Relaxed surfaces of Ac2MgSiN4 (P21/m)

Miller indices refer to the conventional cell with roughly a = 6.1 Å, b = 5.8 Å, c = 7.0 Å, beta = 104.7°. A slab's termination, or an adsorbate's site, needn't be the most stable one. Unless it was free, the lattice is the bulk crystal's, which may come from another functional.

A (10-1) slab (12 Ac, 6 Mg, 24 N and 6 Si atoms), relaxed in r2SCAN+rVV10:
48
Lattice="5.7751 0 0 0 8.045 0 0 0 30.1843" pbc="T T F"
Mg 1.444 4.691 8.142
Ac 1.444 1.196 8.5
N 1.444 6.675 8.689
N 2.917 3.597 8.866
N 5.746 3.597 8.866
Ac 4.331 5.876 8.979
N 4.331 1.052 9.084
Si 4.331 2.759 9.448
Si 1.444 6.873 10.458
N 1.444 0.579 10.92
Ac 1.444 3.679 11.04
N 0.059 6.064 11.119
N 2.829 6.064 11.119
N 4.331 3.033 11.325
Ac 4.331 0.281 11.446
Mg 4.331 5.144 12.097
Mg 1.444 1.214 13.008
Ac 1.444 6.103 13.614
N 1.444 3.362 13.746
N 2.954 0.3 13.96
N 5.709 0.3 13.96
Ac 4.331 2.611 14.056
N 4.331 5.81 14.125
Si 4.331 7.52 14.635
Si 1.444 3.586 15.55
Ac 1.444 0.449 16.128
N 1.444 5.296 16.059
N 0.066 2.761 16.224
N 2.821 2.761 16.224
N 4.331 7.744 16.438
Ac 4.331 5.003 16.571
Mg 4.331 1.847 17.176
Mg 1.444 5.962 18.088
Ac 1.444 2.78 18.738
N 1.444 0.028 18.86
N 2.947 5.042 19.066
N 5.716 5.042 19.066
Ac 4.331 7.427 19.144
N 4.331 2.482 19.264
Si 4.331 4.232 19.727
Si 1.444 0.302 20.736
N 1.444 2.009 21.1
Ac 1.444 5.229 21.205
N 0.029 7.508 21.318
N 2.858 7.508 21.318
N 4.331 4.43 21.495
Ac 4.331 1.864 21.684
Mg 4.331 6.414 22.042

A (20-1) slab (16 Ac, 8 Mg, 32 N and 8 Si atoms), relaxed in r2SCAN+rVV10:
64
Lattice="5.7751 0 0 0 13.8049 0 0 0 28.5771" pbc="T T F"
Mg 1.444 12.696 8.131
N 1.444 0.85 8.175
Ac 4.331 0.284 8.647
N 2.921 11.939 9.228
N 5.742 11.939 9.228
Si 1.444 1.93 9.521
N 1.444 3.66 9.613
Ac 1.444 9.726 9.717
Si 4.331 11.413 10.093
Ac 4.331 3.536 10.203
N 4.331 9.69 10.434
N 0.031 1.424 10.516
N 2.856 1.424 10.516
Mg 1.444 5.302 10.815
N 1.444 7.505 10.953
Ac 1.444 13.003 11.182
Ac 4.331 7.144 11.359
N 4.331 12.468 11.671
Mg 4.331 0.875 11.774
N 2.973 4.811 12.151
N 5.689 4.811 12.151
N 1.444 10.223 12.227
Si 1.444 8.445 12.455
Ac 1.444 2.53 12.662
Ac 4.331 10.175 12.921
Si 4.331 4.322 13.146
N 4.331 2.533 13.224
N 0.051 7.945 13.379
N 2.837 7.945 13.379
N 1.444 13.803 13.849
Ac 1.444 5.752 13.968
Mg 1.444 11.572 13.969
Mg 4.331 7.408 14.608
Ac 4.331 13.227 14.609
N 4.331 5.176 14.728
N 2.939 11.034 15.198
N 5.724 11.034 15.198
Si 1.444 0.852 15.431
N 1.444 2.641 15.353
Ac 1.444 8.804 15.656
Ac 4.331 2.645 15.915
Si 4.331 10.534 16.122
N 4.331 8.757 16.35
N 0.086 0.364 16.426
N 2.802 0.364 16.426
Mg 1.444 4.299 16.803
N 1.444 6.512 16.906
Ac 1.444 11.835 17.218
Ac 4.331 5.976 17.395
N 4.331 11.475 17.625
Mg 4.331 13.678 17.762
N 2.919 3.751 18.061
N 5.744 3.751 18.061
N 1.444 9.29 18.143
Ac 1.444 1.638 18.374
Si 1.444 7.566 18.485
Ac 4.331 9.254 18.86
N 4.331 1.515 18.964
Si 4.331 3.245 19.056
N 0.033 7.04 19.349
N 2.854 7.04 19.349
Ac 1.444 4.891 19.93
N 4.331 4.325 20.402
Mg 4.331 6.283 20.446

A (001) slab (8 Ac, 4 Mg, 16 N and 4 Si atoms), relaxed in r2SCAN+rVV10 with the first 13 atoms held:
32
Lattice="5.7751 0 0 0 6.0422 0 0 0 28.2571" pbc="T T F"
Ac 1.444 1.437 11.958
N 4.331 2.134 12.426
Mg 1.444 4.444 13.016
N 2.961 5.75 13.251
N 5.702 5.75 13.251
Si 4.331 0.735 13.581
N 1.444 3.137 14.699
Ac 4.331 3.723 14.676
Ac 1.444 0.614 15.324
N 4.331 1.2 15.301
Si 1.444 3.602 16.419
N 0.073 4.629 16.749
N 2.814 4.629 16.749
N 1.444 4.825 7.944
Ac 4.331 5.265 7.885
Ac 1.444 2.516 8.565
N 4.331 3.191 8.908
Si 1.444 5.364 9.604
N 0.053 0.319 9.884
N 2.835 0.319 9.884
Mg 4.331 1.6 10.244
N 1.444 3.929 10.773
Ac 4.331 4.565 11.245
Mg 4.331 5.905 16.921
N 1.444 2.239 17.612
Ac 4.331 2.804 18.104
Ac 1.444 5.833 18.723
N 4.331 0.449 19.008
Mg 1.444 2.995 19.762
Si 4.331 5.07 19.93
N 2.949 4.178 19.951
N 5.714 4.178 19.951

A (10-1) slab (16 Ac, 8 Mg, 32 N and 8 Si atoms), relaxed in r2SCAN+rVV10 with the first 20 atoms held:
64
Lattice="5.7751 0 0 0 8.045 0 0 0 35.2733" pbc="T T F"
N 4.331 5.822 14.114
Si 4.331 7.52 14.65
Si 1.444 3.585 15.534
Ac 1.444 0.464 16.116
N 1.444 5.284 16.07
N 0.073 2.753 16.221
N 2.814 2.753 16.221
N 4.331 7.739 16.451
Ac 4.331 4.988 16.576
Mg 4.331 1.851 17.195
Mg 1.444 5.998 18.078
Ac 1.444 2.86 18.697
N 1.444 0.109 18.822
N 2.961 5.095 19.052
N 5.702 5.095 19.052
N 4.331 2.564 19.203
Ac 4.331 7.384 19.157
Si 4.331 4.263 19.739
Si 1.444 0.328 20.623
N 1.444 2.027 21.159
Mg 1.444 4.688 8.144
Ac 1.444 1.195 8.505
N 1.444 6.673 8.691
N 2.917 3.595 8.868
N 5.745 3.595 8.868
Ac 4.331 5.875 8.982
N 4.331 1.049 9.09
Si 4.331 2.756 9.452
Si 1.444 6.87 10.459
N 1.444 0.573 10.926
Ac 1.444 3.679 11.042
N 0.06 6.061 11.121
N 2.828 6.061 11.121
N 4.331 3.03 11.328
Ac 4.331 0.276 11.453
Mg 4.331 5.141 12.099
Mg 1.444 1.213 13.005
Ac 1.444 6.109 13.615
N 1.444 3.365 13.739
N 2.956 0.306 13.966
N 5.707 0.306 13.966
Ac 4.331 2.609 14.059
Ac 1.444 5.24 21.215
N 0.068 7.543 21.307
N 2.819 7.543 21.307
N 4.331 4.483 21.534
Ac 4.331 1.74 21.658
Mg 4.331 6.636 22.268
Mg 1.444 2.708 23.174
Ac 1.444 7.573 23.821
N 1.444 4.818 23.945
N 2.947 1.788 24.152
N 5.715 1.788 24.152
Ac 4.331 4.169 24.231
N 4.331 7.275 24.347
Si 4.331 0.978 24.814
Si 1.444 5.093 25.821
N 1.444 6.8 26.184
Ac 1.444 1.974 26.292
N 0.03 4.254 26.405
N 2.858 4.254 26.405
N 4.331 1.175 26.582
Ac 4.331 6.654 26.769
Mg 4.331 3.16 27.13
